Relaxed crystal structures

GaVO4 (Pmn21), relaxed in r2SCAN+U:
{"group": "Pmn2_1", "cell": {"a": 6.332, "b": 6.615, "c": 5.783}, "sites": [["Ga", "2a", 0, 0.2309, 0], ["Ga", "2a", 0, 0.757, 0.2456], ["V", "2a", 0, 0.21, 0.5081], ["V", "2a", 0, 0.7181, 0.7699], ["O", "2a", 0, 0.5459, 0.9878], ["O", "2a", 0, 0.5815, 0.5161], ["O", "2a", 0, 0.9386, 0.9812], ["O", "2a", 0, 0.9532, 0.5029], ["O", "4b", 0.1945, 0.2511, 0.7328], ["O", "4b", 0.1937, 0.2529, 0.263]]}

Sr2RhVO6 (I4/m), relaxed in r2SCAN+U:
{"group": "I4/m", "cell": {"a": 5.458, "c": 7.798}, "sites": [["Sr", "4d", 0, 0.5, 0.25], ["V", "2a", 0, 0, 0], ["Rh", "2b", 0, 0, 0.5], ["O", "4e", 0, 0, 0.2416], ["O", "8h", 0.269, 0.2132, 0]]}

Ca2RhVO6 (P21/c), relaxed in r2SCAN+U:
{"group": "P2_1/n", "cell": {"a": 5.304, "b": 5.433, "c": 7.558, "beta": 89.8}, "sites": [["Ca", "4e", 0.9882, 0.052, 0.2489], ["Rh", "2c", 0, 0.5, 0], ["V", "2b", 0.5, 0, 0], ["O", "4e", 0.0834, 0.4808, 0.2596], ["O", "4e", 0.6938, 0.2842, 0.0445], ["O", "4e", 0.7872, 0.8039, 0.0414]]}

Ca4CrRhV2O12 (P-1), relaxed in r2SCAN+U:
{"group": "P-1", "cell": {"a": 5.301, "b": 5.391, "c": 7.536, "alpha": 89.82, "beta": 89.96, "gamma": 90.01}, "sites": [["Ca", "2i", 0.9923, 0.0452, 0.2518], ["Ca", "2i", 0.5107, 0.5463, 0.2532], ["Rh", "1c", 0, 0.5, 0], ["Cr", "1f", 0.5, 0, 0.5], ["V", "1d", 0.5, 0, 0], ["V", "1g", 0, 0.5, 0.5], ["O", "2i", 0.0772, 0.4836, 0.2596], ["O", "2i", 0.426, 0.9835, 0.2442], ["O", "2i", 0.693, 0.2858, 0.0409], ["O", "2i", 0.7877, 0.8047, 0.0393], ["O", "2i", 0.7954, 0.7819, 0.4605], ["O", "2i", 0.7174, 0.294, 0.4625]]}

Ca4CrIrV2O12 (P-1), relaxed in r2SCAN+U:
{"group": "P-1", "cell": {"a": 5.306, "b": 5.4, "c": 7.548, "alpha": 89.88, "beta": 89.99, "gamma": 90.02}, "sites": [["Ca", "2i", 0.992, 0.0442, 0.2541], ["Ca", "2i", 0.5103, 0.5471, 0.2553], ["Ir", "1c", 0, 0.5, 0], ["Cr", "1f", 0.5, 0, 0.5], ["V", "1d", 0.5, 0, 0], ["V", "1g", 0, 0.5, 0.5], ["O", "2i", 0.0757, 0.4844, 0.2592], ["O", "2i", 0.4248, 0.9826, 0.2445], ["O", "2i", 0.6926, 0.2869, 0.0413], ["O", "2i", 0.7889, 0.8051, 0.0394], ["O", "2i", 0.7952, 0.7819, 0.4608], ["O", "2i", 0.7171, 0.294, 0.4624]]}

Ca8Cr3IrV4O24 (P-1), relaxed in r2SCAN+U:
{"group": "P-1", "cell": {"a": 10.601, "b": 5.373, "c": 7.532, "alpha": 89.94, "beta": 90.02, "gamma": 90.04}, "sites": [["Ca", "2i", 0.4941, 0.0425, 0.2503], ["Ca", "2i", 0.9984, 0.0405, 0.2534], ["Ca", "2i", 0.2578, 0.543, 0.2522], ["Ca", "2i", 0.7512, 0.5434, 0.2538], ["Ir", "1c", 0, 0.5, 0], ["Cr", "1e", 0.5, 0.5, 0], ["Cr", "2i", 0.2502, -0.0008, 0.4999], ["V", "2i", 0.2521, -0.002, -0.003], ["V", "1g", 0, 0.5, 0.5], ["V", "1h", 0.5, 0.5, 0.5], ["O", "2i", 0.0393, 0.4851, 0.2592], ["O", "2i", 0.5335, 0.4859, 0.2561], ["O", "2i", 0.2156, 0.9826, 0.2448], ["O", "2i", 0.7119, 0.9852, 0.2441], ["O", "2i", 0.3506, 0.2848, 0.0378], ["O", "2i", 0.8481, 0.2845, 0.04], ["O", "2i", 0.3935, 0.7967, 0.0355], ["O", "2i", 0.8922, 0.802, 0.0391], ["O", "2i", 0.3974, 0.7809, 0.464], ["O", "2i", 0.8969, 0.7821, 0.4603], ["O", "2i", 0.359, 0.2938, 0.4654], ["O", "2i", 0.8591, 0.2925, 0.461]]}

Ca8Cr3RhV4O24 (P-1), relaxed in r2SCAN:
{"group": "P-1", "cell": {"a": 7.533, "b": 7.534, "c": 7.514, "alpha": 89.93, "beta": 89.96, "gamma": 89.28}, "sites": [["Ca", "2i", 0.7653, 0.774, 0.2504], ["Ca", "2i", 0.2686, 0.274, 0.251], ["Ca", "2i", 0.2764, 0.7626, 0.251], ["Ca", "2i", 0.7737, 0.2701, 0.2526], ["Rh", "1a", 0, 0, 0], ["Cr", "1e", 0.5, 0.5, 0], ["Cr", "1f", 0.5, 0, 0.5], ["Cr", "1g", 0, 0.5, 0.5], ["V", "1b", 0, 0, 0.5], ["V", "1c", 0, 0.5, 0], ["V", "1d", 0.5, 0, 0], ["V", "1h", 0.5, 0.5, 0.5], ["O", "2i", 0.0315, 0.9516, 0.2595], ["O", "2i", 0.5254, 0.4628, 0.255], ["O", "2i", 0.4555, 0.0241, 0.2449], ["O", "2i", 0.9611, 0.5311, 0.2453], ["O", "2i", 0.7399, 0.0428, 0.042], ["O", "2i", 0.2445, 0.541, 0.0333], ["O", "2i", 0.0421, 0.2588, 0.0402], ["O", "2i", 0.5408, 0.7543, 0.0327], ["O", "2i", 0.5376, 0.7444, 0.4665], ["O", "2i", 0.0377, 0.2442, 0.4596], ["O", "2i", 0.2549, 0.5376, 0.4677], ["O", "2i", 0.7548, 0.037, 0.4613]]}

Ca8Cr3IrV4O24 (P-1), relaxed in r2SCAN+U:
{"group": "P-1", "cell": {"a": 7.548, "b": 7.549, "c": 7.528, "alpha": 89.96, "beta": 89.99, "gamma": 89.2}, "sites": [["Ca", "2i", 0.7646, 0.7732, 0.2524], ["Ca", "2i", 0.2693, 0.2759, 0.2508], ["Ca", "2i", 0.2783, 0.7631, 0.2519], ["Ca", "2i", 0.7737, 0.2709, 0.2535], ["Ir", "1a", 0, 0, 0], ["Cr", "1e", 0.5, 0.5, 0], ["Cr", "1f", 0.5, 0, 0.5], ["Cr", "1g", 0, 0.5, 0.5], ["V", "1b", 0, 0, 0.5], ["V", "1c", 0, 0.5, 0], ["V", "1d", 0.5, 0, 0], ["V", "1h", 0.5, 0.5, 0.5], ["O", "2i", 0.0311, 0.951, 0.2592], ["O", "2i", 0.5264, 0.4613, 0.2562], ["O", "2i", 0.4538, 0.0254, 0.244], ["O", "2i", 0.9585, 0.5308, 0.2446], ["O", "2i", 0.7402, 0.0429, 0.0421], ["O", "2i", 0.2437, 0.5418, 0.0357], ["O", "2i", 0.042, 0.2584, 0.0398], ["O", "2i", 0.5417, 0.7549, 0.0343], ["O", "2i", 0.5381, 0.7433, 0.4655], ["O", "2i", 0.0389, 0.2435, 0.4586], ["O", "2i", 0.2559, 0.5382, 0.4663], ["O", "2i", 0.7553, 0.0381, 0.4605]]}

Ca8Cr3RhV4O24 (P-1), relaxed in r2SCAN+U:
{"group": "P-1", "cell": {"a": 7.543, "b": 7.544, "c": 7.522, "alpha": 89.93, "beta": 89.96, "gamma": 89.21}, "sites": [["Ca", "2i", 0.7659, 0.7748, 0.2502], ["Ca", "2i", 0.2688, 0.2749, 0.2509], ["Ca", "2i", 0.2771, 0.7636, 0.251], ["Ca", "2i", 0.7747, 0.27, 0.2526], ["Rh", "1a", 0, 0, 0], ["Cr", "1e", 0.5, 0.5, 0], ["Cr", "1f", 0.5, 0, 0.5], ["Cr", "1g", 0, 0.5, 0.5], ["V", "1b", 0, 0, 0.5], ["V", "1c", 0, 0.5, 0], ["V", "1d", 0.5, 0, 0], ["V", "1h", 0.5, 0.5, 0.5], ["O", "2i", 0.0313, 0.9512, 0.2596], ["O", "2i", 0.5264, 0.4604, 0.2561], ["O", "2i", 0.4545, 0.0254, 0.2439], ["O", "2i", 0.9589, 0.5308, 0.2443], ["O", "2i", 0.7398, 0.0431, 0.0423], ["O", "2i", 0.2435, 0.5414, 0.0352], ["O", "2i", 0.0424, 0.2588, 0.0403], ["O", "2i", 0.5412, 0.7551, 0.0342], ["O", "2i", 0.5386, 0.7434, 0.4647], ["O", "2i", 0.0386, 0.2434, 0.4592], ["O", "2i", 0.2558, 0.5384, 0.4661], ["O", "2i", 0.7555, 0.0379, 0.461]]}

Ca2RhVO6 (P21/c), relaxed in r2SCANh:
{"group": "P2_1/n", "cell": {"a": 5.293, "b": 5.411, "c": 7.537, "beta": 89.84}, "sites": [["Ca", "4e", 0.9888, 0.0504, 0.2489], ["Rh", "2c", 0, 0.5, 0], ["V", "2b", 0.5, 0, 0], ["O", "4e", 0.0814, 0.4814, 0.2603], ["O", "4e", 0.6941, 0.283, 0.0435], ["O", "4e", 0.7854, 0.8035, 0.0405]]}

Ca8Cr3RhV4O24 (P-1), relaxed in r2SCAN+U:
{"group": "P-1", "cell": {"a": 10.594, "b": 5.37, "c": 7.523, "alpha": 89.92, "beta": 90.01, "gamma": 90.02}, "sites": [["Ca", "2i", 0.4949, 0.042, 0.2503], ["Ca", "2i", 0.9976, 0.0425, 0.2509], ["Ca", "2i", 0.2566, 0.5428, 0.2512], ["Ca", "2i", 0.7524, 0.543, 0.2526], ["Rh", "1c", 0, 0.5, 0], ["Cr", "1e", 0.5, 0.5, 0], ["Cr", "2i", 0.25, 0.9997, 0.5003], ["V", "2i", 0.2516, 0.9992, 0.9985], ["V", "1g", 0, 0.5, 0.5], ["V", "1h", 0.5, 0.5, 0.5], ["O", "2i", 0.0395, 0.4838, 0.2596], ["O", "2i", 0.5336, 0.4858, 0.2558], ["O", "2i", 0.2158, 0.9839, 0.2445], ["O", "2i", 0.7128, 0.9854, 0.2439], ["O", "2i", 0.3512, 0.2843, 0.037], ["O", "2i", 0.8475, 0.2845, 0.0401], ["O", "2i", 0.3933, 0.7967, 0.0357], ["O", "2i", 0.8919, 0.8022, 0.0387], ["O", "2i", 0.3977, 0.7817, 0.4639], ["O", "2i", 0.8975, 0.7822, 0.46], ["O", "2i", 0.3587, 0.2944, 0.4653], ["O", "2i", 0.8589, 0.2932, 0.4618]]}
